Relaxed surfaces of Mg15Si (P-6m2)

Miller indices refer to the conventional cell with roughly a = 6.4 Å, c = 10.1 Å. A slab's termination, or an adsorbate's site, needn't be the most stable one. Unless it was free, the lattice is the bulk crystal's, which may come from another functional.

A (0001) slab (15 Mg and 1 Si atoms), relaxed in r2SCAN with the first 8 atoms held:
16
Lattice="6.2833 0 0 -3.1417 5.4415 0 0 0 22.0445" pbc="T T F"
Mg 1.551 0.896 9.629
Mg 4.732 0.896 9.629
Mg 3.142 3.65 9.629
Mg 0 3.628 9.73
Mg 0 0 12.257
Mg 3.142 0.017 12.257
Mg 1.586 2.712 12.257
Mg 4.698 2.712 12.257
Mg -1.56 2.727 7.098
Mg 1.56 2.727 7.098
Mg 0 5.429 7.098
Si 0 0 7.407
Mg 1.563 0.903 14.917
Mg 4.72 0.903 14.917
Mg 0 3.628 14.894
Mg 3.142 3.636 14.917

A (0001) slab (15 Mg and 1 Si atoms), relaxed in r2SCAN with the first 8 atoms held:
16
Lattice="6.2833 0 0 -3.1417 5.4415 0 0 0 21.987" pbc="T T F"
Mg 0 3.628 9.686
Mg 1.551 0.896 9.788
Mg 4.732 0.896 9.788
Mg 3.142 3.65 9.788
Si 0 0 12.257
Mg -1.547 2.735 12.257
Mg 1.547 2.735 12.257
Mg 0 5.414 12.257
Mg 0 0 7.127
Mg 3.142 0.006 7.113
Mg 1.576 2.718 7.113
Mg 4.708 2.718 7.113
Mg 1.53 0.883 14.739
Mg 4.753 0.883 14.739
Mg 3.142 3.675 14.739
Mg 0 3.628 14.908

A (10-10) slab (30 Mg and 2 Si atoms), relaxed in r2SCAN with the first 16 atoms held:
32
Lattice="6.2833 0 0 0 10.1931 0 0 0 23.4397" pbc="T T F"
Mg 1.59 2.628 9.915
Mg 4.693 2.628 9.915
Mg 1.59 7.565 9.915
Mg 4.693 7.565 9.915
Mg 0 0 10.793
Mg 3.142 0 10.81
Mg 0 5.097 10.838
Si 3.142 5.097 10.81
Mg 0 2.526 12.624
Mg 3.142 2.628 12.602
Mg 3.142 7.565 12.602
Mg 0 7.667 12.624
Mg 1.586 0 13.539
Mg 4.698 0 13.539
Mg 1.547 5.097 13.517
Mg 4.737 5.097 13.517
Mg 3.142 2.533 7.174
Mg 0 2.575 7.221
Mg 0 7.618 7.221
Mg 3.142 7.66 7.174
Mg 1.573 0 8.001
Mg 4.711 0 8.001
Mg 1.605 5.097 8.074
Mg 4.678 5.097 8.074
Mg 1.548 2.65 15.48
Mg 4.735 2.65 15.48
Mg 1.548 7.543 15.48
Mg 4.735 7.543 15.48
Si 0 5.097 15.828
Mg 0 0 16.234
Mg 3.142 0 16.247
Mg 3.142 5.097 16.254

A (10-11) slab (45 Mg and 3 Si atoms), relaxed in r2SCAN with the first 16 atoms held:
48
Lattice="6.2833 0 0 3.1417 11.5546 0 0 0 26.7683" pbc="T T F"
Si 3.142 1.933 11.96
Mg 6.283 1.92 11.985
Mg 4.727 7.707 11.968
Mg 7.839 7.707 11.968
Mg 1.59 4.533 12.333
Mg 4.693 4.533 12.333
Mg 3.142 10.366 12.35
Mg 6.283 10.467 12.378
Mg 1.547 0.659 14.348
Mg 4.737 0.659 14.348
Mg 6.283 6.437 14.346
Mg 3.142 6.429 14.36
Mg 3.142 3.268 14.703
Mg 6.283 3.347 14.771
Mg 4.693 9.169 14.808
Mg 7.874 9.169 14.808
Mg 4.697 10.302 7.101
Mg 7.87 10.302 7.101
Mg 3.142 4.414 7.173
Mg 6.283 1.645 7.396
Mg 3.142 1.317 7.484
Si 6.283 4.628 7.516
Mg 4.729 7.034 7.469
Mg 7.837 7.034 7.469
Mg 1.586 3.223 9.541
Mg 4.697 3.223 9.541
Mg 3.142 8.975 9.484
Mg 6.283 9.007 9.487
Mg 1.579 0.187 9.97
Mg 4.704 0.187 9.97
Mg 3.142 5.907 9.97
Mg 6.283 5.86 9.983
Si 3.142 10.934 16.693
Mg 1.583 5.137 16.775
Mg 4.701 5.137 16.775
Mg 6.283 10.942 16.766
Mg 1.559 1.989 17.178
Mg 4.724 1.989 17.178
Mg 6.283 7.815 17.199
Mg 3.142 7.892 17.186
Mg 4.697 9.72 19.114
Mg 7.87 9.72 19.114
Mg 3.142 3.903 19.241
Mg 6.283 3.877 19.22
Mg 6.283 0.702 19.505
Mg 3.142 0.782 19.627
Mg 4.709 6.567 19.598
Mg 7.858 6.567 19.598

A (20-21) slab (60 Mg and 4 Si atoms), relaxed in r2SCAN with the first 24 atoms held:
64
Lattice="6.2833 0 0 3.1417 21.0999 0 0 0 25.0597" pbc="T T F"
Mg 1.59 6.137 11.099
Mg 4.693 6.137 11.099
Mg 6.283 16.696 11.066
Mg 3.142 16.788 11.114
Si 3.142 3.521 11.328
Mg 4.688 14.074 11.314
Mg 7.878 14.074 11.314
Mg 6.283 3.514 11.355
Mg 6.283 0.57 12.417
Mg 3.142 0.674 12.422
Mg 4.693 11.215 12.455
Mg 7.874 11.215 12.455
Mg 3.142 8.445 12.642
Mg 6.283 8.449 12.626
Mg 4.727 18.993 12.65
Mg 7.839 18.993 12.65
Mg 3.142 5.444 13.695
Mg 6.283 5.537 13.743
Mg 4.693 15.985 13.728
Mg 7.874 15.985 13.728
Mg 1.547 2.823 13.943
Mg 4.737 2.823 13.943
Si 3.142 13.369 13.957
Mg 6.283 13.362 13.984
Mg 3.14 1.856 7.19
Mg 6.284 1.891 7.267
Mg 4.726 20.313 7.34
Mg 7.837 20.307 7.337
Mg 4.723 17.287 8.403
Mg 7.845 17.272 8.406
Mg 3.139 6.942 8.508
Mg 6.283 6.87 8.527
Mg 1.608 4.176 8.688
Mg 4.673 4.175 8.689
Mg 3.165 14.687 8.722
Si 6.271 14.94 8.979
Mg 6.278 12.074 9.563
Mg 3.137 11.796 9.761
Mg 1.603 1.32 9.88
Mg 4.682 1.318 9.88
Mg 1.546 9.219 9.924
Mg 4.734 9.217 9.919
Mg 3.142 19.635 9.935
Mg 6.282 19.656 9.959
Mg 6.284 10.418 15.101
Mg 3.142 10.509 15.063
Mg 1.587 7.712 15.225
Mg 4.697 7.712 15.224
Mg 4.684 21.043 15.203
Mg 7.882 21.041 15.205
Mg 3.14 18.276 15.298
Mg 6.283 18.318 15.34
Si 6.286 2.231 16.185
Mg 3.141 15.289 16.324
Mg 6.286 15.375 16.427
Mg 1.547 4.682 16.461
Mg 4.738 4.68 16.46
Mg 4.702 12.715 16.533
Mg 7.864 12.716 16.534
Mg 3.139 2.106 16.581
Mg 1.577 9.745 17.693
Mg 4.709 9.746 17.694
Mg 3.143 7.049 17.846
Mg 6.284 7.076 17.844
